Relaxed crystal structures

ZnO (Fm-3m), relaxed in r2SCANh:
{"group": "Fm-3m", "cell": {"a": 4.256}, "sites": [["Zn", "4a", 0, 0, 0], ["O", "4b", 0.5, 0.5, 0.5]]}

CuZn26O27 (I4/mmm), relaxed in r2SCANh:
{"group": "I4/mmm", "cell": {"a": 8.99, "c": 12.872}, "sites": [["Cu", "2a", 0, 0, 0], ["Zn", "4e", 0, 0, 0.3371], ["Zn", "8i", 0.3325, 0, 0], ["Zn", "8h", 0.332, 0.332, 0], ["Zn", "16n", 0, 0.3335, 0.3335], ["Zn", "16m", 0.335, 0.335, 0.3322], ["O", "2b", 0, 0, 0.5], ["O", "4e", 0, 0, 0.1794], ["O", "8j", 0.1653, 0.5, 0], ["O", "8h", 0.1598, 0.1598, 0], ["O", "16n", 0, 0.3327, 0.1673], ["O", "16m", 0.3307, 0.3307, 0.1633]]}

Zn26PtO27 (I4/mmm), relaxed in r2SCANh:
{"group": "I4/mmm", "cell": {"a": 8.959, "c": 13.157}, "sites": [["Pt", "2a", 0, 0, 0], ["Zn", "4e", 0, 0, 0.3465], ["Zn", "8i", 0.3355, 0, 0], ["Zn", "8h", 0.3301, 0.3301, 0], ["Zn", "16n", 0, 0.333, 0.3336], ["Zn", "16m", 0.3375, 0.3375, 0.329], ["O", "2b", 0, 0, 0.5], ["O", "4e", 0, 0, 0.2007], ["O", "8j", 0.1643, 0.5, 0], ["O", "8h", 0.1617, 0.1617, 0], ["O", "16n", 0, 0.3319, 0.1678], ["O", "16m", 0.3269, 0.3269, 0.1592]]}

Zn26PdO27 (I4/mmm), relaxed in r2SCANh:
{"group": "I4/mmm", "cell": {"a": 8.971, "c": 13.064}, "sites": [["Pd", "2a", 0, 0, 0], ["Zn", "4e", 0, 0, 0.3435], ["Zn", "8i", 0.3344, 0, 0], ["Zn", "8h", 0.3308, 0.3308, 0], ["Zn", "16n", 0, 0.3332, 0.3336], ["Zn", "16m", 0.3366, 0.3366, 0.3298], ["O", "2b", 0, 0, 0.5], ["O", "4e", 0, 0, 0.1946], ["O", "8j", 0.1645, 0.5, 0], ["O", "8h", 0.1623, 0.1623, 0], ["O", "16n", 0, 0.3321, 0.1677], ["O", "16m", 0.3282, 0.3282, 0.1606]]}

Zn26AuO27 (I4/mmm), relaxed in r2SCANh:
{"group": "I4/mmm", "cell": {"a": 9.011, "c": 13.027}, "sites": [["Au", "2a", 0, 0, 0], ["Zn", "4e", 0, 0, 0.3415], ["Zn", "8i", 0.3355, 0, 0], ["Zn", "8h", 0.3324, 0.3324, 0], ["Zn", "16n", 0, 0.3332, 0.3338], ["Zn", "16m", 0.3351, 0.3351, 0.3294], ["O", "2b", 0, 0, 0.5], ["O", "4e", 0, 0, 0.1915], ["O", "8j", 0.1651, 0.5, 0], ["O", "8h", 0.1705, 0.1705, 0], ["O", "16n", 0, 0.3324, 0.1672], ["O", "16m", 0.3296, 0.3296, 0.1628]]}

Zn23PdO24 (C2/m), relaxed in r2SCAN:
{"group": "C2/m", "cell": {"a": 12.199, "b": 8.477, "c": 9.139, "beta": 88.07}, "sites": [["Pd", "2a", 0, 0, 0], ["Zn", "2b", 0, 0.5, 0], ["Zn", "4i", 0.25, 0, 0.0046], ["Zn", "4i", 0.0062, 0, 0.3319], ["Zn", "4i", 0.2577, 0, 0.3442], ["Zn", "4i", 0.5044, 0, 0.3315], ["Zn", "4i", 0.7514, 0, 0.3327], ["Zn", "8j", 0.1294, 0.2462, 0.1689], ["Zn", "8j", 0.3763, 0.2484, 0.1685], ["Zn", "8j", 0.1241, 0.247, 0.5], ["O", "4i", 0.1485, 0, 0.1928], ["O", "4i", 0.3852, 0, 0.1636], ["O", "4i", 0.6299, 0, 0.166], ["O", "4i", 0.8789, 0, 0.1627], ["O", "4i", 0.1226, 0, 0.5079], ["O", "4i", 0.3763, 0, 0.4969], ["O", "4g", 0, 0.2451, 0], ["O", "4e", 0.25, 0.25, 0], ["O", "8j", 0.005, 0.2501, 0.3324], ["O", "8j", 0.2561, 0.2569, 0.3359]]}

Zn26CrO27 (Fm-3m), relaxed in r2SCANh:
{"group": "Fm-3m", "cell": {"a": 12.803}, "sites": [["Zn", "24e", 0.3344, 0, 0], ["Zn", "32f", 0.333, 0.333, 0.333], ["Zn", "48h", 0, 0.1676, 0.1676], ["Cr", "4a", 0, 0, 0], ["O", "4b", 0.5, 0.5, 0.5], ["O", "24e", 0.1584, 0, 0], ["O", "32f", 0.1663, 0.1663, 0.1663], ["O", "48i", 0.5, 0.1661, 0.1661]]}

CuZn23O24 (C2/m), relaxed in r2SCANh:
{"group": "C2/m", "cell": {"a": 12.066, "b": 8.473, "c": 9.047, "beta": 89.18}, "sites": [["Cu", "2a", 0, 0, 0], ["Zn", "2b", 0, 0.5, 0], ["Zn", "4i", 0.2494, 0, 0.0021], ["Zn", "4i", 0.0026, 0, 0.3323], ["Zn", "4i", 0.2529, 0, 0.3363], ["Zn", "4i", 0.5019, 0, 0.3328], ["Zn", "4i", 0.751, 0, 0.3324], ["Zn", "8j", 0.1265, 0.2479, 0.167], ["Zn", "8j", 0.3762, 0.2504, 0.1664], ["Zn", "8j", 0.1247, 0.249, 0.5001], ["O", "4i", 0.135, 0, 0.1785], ["O", "4i", 0.3802, 0, 0.1642], ["O", "4i", 0.6272, 0, 0.1655], ["O", "4i", 0.8812, 0, 0.1592], ["O", "4i", 0.1244, 0, 0.5044], ["O", "4i", 0.375, 0, 0.4982], ["O", "4g", 0, 0.241, 0], ["O", "4e", 0.25, 0.25, 0], ["O", "8j", 0.0024, 0.2504, 0.3332], ["O", "8j", 0.2531, 0.2537, 0.3335]]}

AgZn23O24 (C2/m), relaxed in r2SCANh:
{"group": "C2/m", "cell": {"a": 12.12, "b": 8.513, "c": 9.086, "beta": 89.04}, "sites": [["Ag", "2a", 0, 0, 0], ["Zn", "2b", 0, 0.5, 0], ["Zn", "4i", 0.2515, 0, 0.003], ["Zn", "4i", 0.0034, 0, 0.3341], ["Zn", "4i", 0.2543, 0, 0.3392], ["Zn", "4i", 0.5021, 0, 0.3324], ["Zn", "4i", 0.7499, 0, 0.3347], ["Zn", "8j", 0.128, 0.2492, 0.169], ["Zn", "8j", 0.3753, 0.2483, 0.1685], ["Zn", "8j", 0.1246, 0.2482, 0.5002], ["O", "4i", 0.1398, 0, 0.1837], ["O", "4i", 0.3793, 0, 0.1672], ["O", "4i", 0.6278, 0, 0.1676], ["O", "4i", 0.8727, 0, 0.1699], ["O", "4i", 0.1237, 0, 0.5039], ["O", "4i", 0.3761, 0, 0.4988], ["O", "4g", 0, 0.2587, 0], ["O", "4e", 0.25, 0.25, 0], ["O", "8j", 0.0023, 0.2495, 0.3325], ["O", "8j", 0.2529, 0.2534, 0.3357]]}

CuZn23O24 (Cmmm), relaxed in r2SCANh:
{"group": "Cmmm", "cell": {"a": 8.594, "b": 11.977, "c": 8.983}, "sites": [["Cu", "2a", 0, 0, 0], ["Zn", "2b", 0.5, 0, 0], ["Zn", "4i", 0, 0.2499, 0], ["Zn", "4k", 0, 0, 0.3328], ["Zn", "4l", 0, 0.5, 0.3329], ["Zn", "8n", 0, 0.25, 0.3336], ["Zn", "8q", 0.2491, 0.375, 0.5], ["Zn", "16r", 0.2493, 0.3757, 0.1655], ["O", "4e", 0.25, 0.25, 0], ["O", "4g", 0.2664, 0, 0], ["O", "4j", 0, 0.1259, 0.5], ["O", "4j", 0, 0.3757, 0.5], ["O", "8m", 0.25, 0.25, 0.3329], ["O", "8n", 0, 0.1202, 0.1607], ["O", "8n", 0, 0.3716, 0.1703], ["O", "8o", 0.2491, 0, 0.3334]]}

CuZn23O24 (Cmmm), relaxed in r2SCANh:
{"group": "Cmmm", "cell": {"a": 8.459, "b": 12.07, "c": 9.053}, "sites": [["Cu", "2a", 0, 0, 0], ["Zn", "2b", 0.5, 0, 0], ["Zn", "4i", 0, 0.2494, 0], ["Zn", "4k", 0, 0, 0.3324], ["Zn", "4l", 0, 0.5, 0.333], ["Zn", "8n", 0, 0.2504, 0.334], ["Zn", "8q", 0.2492, 0.1248, 0.5], ["Zn", "16r", 0.2486, 0.1253, 0.167], ["O", "4e", 0.25, 0.25, 0], ["O", "4g", 0.2349, 0, 0], ["O", "4j", 0, 0.1243, 0.5], ["O", "4j", 0, 0.3747, 0.5], ["O", "8m", 0.25, 0.25, 0.3336], ["O", "8n", 0, 0.1284, 0.1706], ["O", "8n", 0, 0.3776, 0.1636], ["O", "8o", 0.2506, 0, 0.333]]}
